Relaxed structures from a DFT study of one H2O molecule in densified amorphous SiO2

They can include metastable forms, forms that only their symmetry keeps from distorting, and reference structures, such as a clean host or a free molecule. Many lattices were held, and may come from another functional. Learned potentials proposed many of the starting structures, and made any amorphous part.

A cell of the film with one added H2O (2 H, 81 O and 40 Si atoms), relaxed in r2SCAN+rVV10:
123
Lattice="11.7493 -0.0662 -0.1625 -0.0661 11.8733 -0.0341 -0.1629 -0.0379 11.2884" pbc="T T T"
O 8.008 5.161 0.025
O 3.205 7.307 0.008
Si 1.958 6.293 0.261
O 2.335 9.85 0.34
O 0.617 7.195 0.388
Si 9.553 4.987 0.525
H 5.252 4.954 0.602
Si 3.511 8.787 0.58
Si 10.337 10.578 0.629
O 0.118 11.117 0.617
O 6.919 7.504 0.674
O 10.332 8.95 0.74
O 6.132 1.741 0.884
O 2.165 1.234 1.113
O 10.136 6.318 1.24
Si 11.117 7.595 1.178
O 5.982 11.072 1.224
O 9.453 3.799 1.599
O 2.212 5.362 1.562
O 9.874 11.455 1.92
Si 5.931 0.603 2.062
O 3.655 8.498 2.181
Si 6.942 7.543 2.273
O 11.689 1.628 2.417
O 4.511 4.366 2.436
Si 1.55 1.637 2.543
O 4.503 0.97 2.739
O 6.102 8.862 2.731
Si 2.895 4.521 2.768
O 0.031 8.053 2.759
O 2.182 3.078 2.939
O 6.323 6.177 2.899
O 8.437 7.773 2.86
Si 10.415 0.773 2.967
Si 8.823 3.387 3.016
O 7.203 3.691 3.041
O 9.168 1.804 3.16
Si 5.905 4.659 3.281
O 6.858 0.329 3.377
Si 4.612 9.04 3.371
O 2.044 0.405 3.47
O 4.018 10.503 3.709
Si 3.607 0.165 3.822
O 8.433 10.194 3.951
O 9.623 4.248 4.145
O 2.605 5.356 4.13
Si 8.684 8.62 4.223
Si -0.016 8.281 4.343
O 10.897 0.182 4.411
Si 7.34 11.239 4.527
O 10.205 8.389 4.698
O 5.374 4.457 4.787
O 4.827 8.255 4.792
O 0.942 9.532 4.791
O 0.606 6.971 5.026
O 3.69 0.795 5.311
O 0.421 4.445 5.294
Si 1.491 5.652 5.27
O 7.545 8.123 5.282
Si 10.627 3.991 5.397
O 6.221 10.37 5.354
O 8.108 0.271 5.667
O 10.618 2.427 5.685
Si 6.105 8.776 5.7
Si 11.236 0.957 5.808
O 7.527 4.508 6.167
O 1.079 1.17 6.267
Si 5.913 4.465 6.296
Si 1.55 9.598 6.303
Si 2.607 0.65 6.524
O 2.636 8.429 6.546
O 10.062 4.782 6.695
O 2.242 5.867 6.69
O 2.33 10.938 6.72
O 10.346 0.295 7.01
O 5.543 5.844 7.015
Si 8.723 0.518 7.12
O 5.292 3.212 7.116
Si 8.579 5.069 7.258
O 5.853 8.432 7.257
O 0.256 9.327 7.252
O 8.162 2.006 7.433
O 8.458 6.648 7.573
Si 2.579 7.181 7.577
O 3.336 1.435 7.734
Si 5.463 7.062 8.053
Si 4.174 2.751 8.203
O 3.092 3.969 8.322
O 8.072 11.532 8.323
O 3.91 7.105 8.462
O 8.77 9.145 8.512
O 8.197 4.289 8.648
O 10.699 7.461 8.629
Si 0.207 8.496 8.643
O 1.458 7.491 8.689
Si 9.103 7.586 8.73
Si 8.306 2.684 8.884
O 0.382 3.654 8.952
O 9.818 2.332 9.291
Si 1.918 3.935 9.426
O 6.312 6.84 9.383
Si 8.301 10.386 9.429
O 4.901 2.513 9.633
O 0.29 9.595 9.808
Si 11.025 3.151 9.92
O 7.36 2.052 10.018
O 1.596 0.083 10.109
O 5.414 0.066 10.196
O 8.631 7.142 10.191
O 6.965 9.957 10.231
O 2.375 2.658 10.317
O 1.851 5.277 10.285
Si 5.891 1.599 10.522
O 9.326 10.893 10.581
O 10.462 4.462 10.688
Si 7.183 6.508 10.72
Si 1.033 10.59 10.815
Si 1.471 1.487 10.93
H 4.565 6.025 10.928
O -0.012 2.128 11.047
O 4.593 9.356 11.031
Si 5.671 10.556 10.97
O 5.3 5.396 11.07

A cell of the film with one added H2O (2 H, 81 O and 40 Si atoms), relaxed in r2SCAN+rVV10:
123
Lattice="11.7493 -0.0662 -0.1625 -0.0661 11.8733 -0.0341 -0.1629 -0.0379 11.2884" pbc="T T T"
O 5.417 4.802 -0.038
O 8.073 5.242 -0.046
H 6.256 4.336 0.1
O 3.189 7.291 0.068
Si 1.983 6.247 0.287
O 0.619 7.132 0.422
O 2.352 9.831 0.418
Si 9.568 4.956 0.553
H 4.871 4.555 0.726
O 6.93 7.473 0.725
Si 3.511 8.74 0.664
Si 10.344 10.526 0.672
O 0.117 11.093 0.662
O 10.372 8.908 0.843
O 6.129 1.682 0.915
O 2.145 1.248 1.167
Si 11.151 7.536 1.234
O 10.135 6.282 1.277
O 6.177 11.015 1.255
O 9.343 3.776 1.609
O 2.199 5.277 1.574
O 9.843 11.416 1.94
Si 5.953 0.526 2.086
Si 6.909 7.497 2.328
O 3.619 8.443 2.272
O 11.647 1.588 2.459
Si 1.509 1.597 2.597
O 4.445 4.28 2.552
O 4.464 0.809 2.663
Si 2.83 4.476 2.834
O 0.067 7.926 2.83
O 6.063 8.81 2.786
O 6.275 6.131 2.926
O 8.404 7.724 2.916
Si 10.369 0.731 2.995
O 2.116 3.036 3.045
Si 8.77 3.349 3.05
O 7.151 3.651 3.104
O 9.12 1.765 3.172
Si 5.851 4.625 3.341
O 2.007 0.328 3.478
O 6.793 0.305 3.471
Si 4.584 8.97 3.459
Si 3.578 0.097 3.815
O 3.99 10.432 3.815
O 8.379 10.164 3.983
O 9.61 4.199 4.16
O 2.535 5.366 4.16
Si 8.661 8.596 4.261
O 10.839 0.135 4.442
Si -0.024 8.231 4.399
Si 7.295 11.198 4.598
O 10.193 8.398 4.713
O 0.954 9.476 4.808
O 5.346 4.475 4.862
O 4.837 8.185 4.876
O 0.54 6.939 5.164
O 3.673 0.832 5.259
O 0.404 4.401 5.338
Si 1.455 5.625 5.34
O 7.552 8.086 5.345
Si 10.608 3.948 5.422
O 6.204 10.314 5.447
O 8.078 0.224 5.732
O 10.597 2.384 5.713
Si 11.204 0.907 5.834
Si 6.109 8.716 5.788
O 7.523 4.48 6.195
O 1.053 1.093 6.266
Si 1.597 9.573 6.302
Si 5.91 4.421 6.358
Si 2.607 0.628 6.482
O 2.652 8.38 6.564
O 2.419 10.905 6.643
O 10.05 4.757 6.712
O 2.24 5.824 6.744
O 10.321 0.264 7.052
O 5.304 3.141 7.144
O 5.558 5.762 7.146
Si 8.702 0.5 7.175
Si 8.572 5.043 7.286
O 5.89 8.348 7.347
O 0.325 9.394 7.299
O 8.144 1.993 7.468
O 8.45 6.623 7.613
Si 2.591 7.149 7.615
O 3.308 1.396 7.711
Si 4.167 2.682 8.214
Si 5.466 6.993 8.161
O 3.103 3.913 8.347
O 8.786 9.187 8.408
O 8.053 11.558 8.412
O 3.909 7.082 8.514
O 10.725 7.489 8.549
O 8.202 4.273 8.678
O 1.472 7.492 8.717
Si 9.142 7.639 8.662
Si 0.248 8.52 8.66
Si 8.296 2.669 8.919
O 0.392 3.611 8.98
O 9.807 2.311 9.32
Si 8.306 10.345 9.436
Si 1.932 3.906 9.455
O 6.292 6.737 9.508
O 4.872 2.358 9.627
Si 11.035 3.106 9.943
O 0.304 9.565 9.873
O 7.343 2.075 10.07
O 1.626 0.047 10.173
O 5.477 -0.027 10.246
O 8.7 7.329 10.179
O 6.981 9.834 10.218
O 1.845 5.259 10.289
O 2.375 2.637 10.363
Si 5.891 1.524 10.55
O 9.333 10.789 10.61
O 10.486 4.408 10.743
Si 7.33 6.646 10.73
Si 1.053 10.561 10.882
Si 1.477 1.461 10.971
Si 5.739 10.471 11.027
O -0.023 2.067 11.06
O 4.62 9.323 11.163

A cell of the film with one added H2O (2 H, 81 O and 40 Si atoms), relaxed in r2SCAN+rVV10:
123
Lattice="11.7493 -0.0662 -0.1625 -0.0661 11.8733 -0.0341 -0.1629 -0.0379 11.2884" pbc="T T T"
O 7.994 5.323 -0.119
Si 1.918 6.332 0.175
O 0.569 7.237 0.305
O 2.334 9.917 0.284
Si 9.505 5.022 0.432
Si 3.493 8.818 0.489
O 6.95 7.626 0.56
Si 10.293 10.599 0.561
O 0.077 11.128 0.555
O 10.29 8.981 0.736
O 6.144 1.715 0.805
O 2.093 1.243 1.06
O 10.098 6.345 1.146
Si 11.091 7.616 1.116
O 6.009 11.051 1.087
O 9.355 3.826 1.48
O 2.154 5.371 1.459
O 9.802 11.518 1.816
Si 5.935 0.557 1.961
O 3.676 8.56 2.095
Si 6.921 7.62 2.168
O 11.637 1.666 2.367
O 4.451 4.362 2.392
Si 1.5 1.666 2.492
O 4.492 0.92 2.612
Si 2.85 4.549 2.672
O 6.221 6.272 2.695
O 0.019 8.016 2.703
O 6.112 8.944 2.674
O 8.419 7.786 2.774
Si 10.338 0.827 2.879
O 2.131 3.106 2.875
Si 8.758 3.457 2.927
O 7.17 3.848 2.947
O 9.088 1.861 3.077
Si 5.832 4.773 3.179
O 6.829 0.231 3.291
Si 4.611 9.067 3.313
O 2.019 0.432 3.417
Si 3.588 0.183 3.731
O 3.995 10.516 3.712
O 8.461 10.178 3.93
O 9.639 4.281 4.026
O 2.551 5.406 4.019
Si 8.683 8.591 4.158
O 10.821 0.214 4.317
Si -0.022 8.271 4.281
Si 7.324 11.184 4.466
O 10.2 8.373 4.64
O 5.335 4.781 4.714
O 4.833 8.242 4.711
O 0.951 9.523 4.69
O 0.572 6.977 5.006
O 6.239 2.454 5.095
O 3.707 0.921 5.192
O 0.421 4.437 5.208
Si 1.474 5.66 5.192
O 7.544 8.071 5.199
H 5.442 1.921 5.276
Si 10.617 4.02 5.298
O 6.241 10.317 5.337
H 6.99 1.953 5.458
O 8.036 0.3 5.591
O 10.586 2.454 5.61
Si 11.203 0.979 5.707
Si 6.107 8.708 5.651
O 7.58 4.461 6.033
Si 5.948 4.343 6.145
O 1.052 1.158 6.157
Si 1.615 9.627 6.176
Si 2.603 0.7 6.405
O 2.674 8.438 6.441
O 2.433 10.97 6.502
O 10.068 4.84 6.583
O 2.239 5.871 6.601
O 10.315 0.307 6.91
Si 8.704 0.54 7.04
O 5.707 5.704 7.039
O 5.199 3.265 7.135
Si 8.569 5.093 7.135
O 5.889 8.324 7.204
O 0.35 9.465 7.181
O 8.133 2.035 7.318
O 8.444 6.676 7.472
Si 2.607 7.185 7.473
O 3.283 1.459 7.654
Si 5.499 6.94 8.003
Si 4.08 2.789 8.184
O 2.975 3.98 8.273
O 3.933 7.03 8.34
O 8.781 9.238 8.294
O 8.042 11.601 8.262
O 10.737 7.543 8.381
O 8.21 4.322 8.536
Si 9.155 7.687 8.509
Si 0.264 8.572 8.529
O 1.502 7.561 8.586
Si 8.252 2.721 8.777
O 0.289 3.632 8.882
O 9.734 2.307 9.232
Si 8.286 10.403 9.307
Si 1.808 3.969 9.376
O 6.251 6.741 9.422
O 4.771 2.524 9.632
O 0.279 9.606 9.754
O 7.258 2.132 9.884
Si 10.941 3.136 9.855
O 1.538 0.122 10.046
O 8.717 7.361 10.025
O 5.406 0.078 10.083
O 6.936 9.937 10.066
O 1.716 5.337 10.182
O 2.27 2.721 10.304
Si 5.832 1.618 10.447
O 9.297 10.863 10.488
O 10.392 4.469 10.594
Si 7.34 6.73 10.6
Si 1.008 10.62 10.76
Si 5.657 10.552 10.833
Si 1.393 1.516 10.884
O 4.562 9.373 10.906
O -0.108 2.121 10.998
O 2.976 7.32 11.22
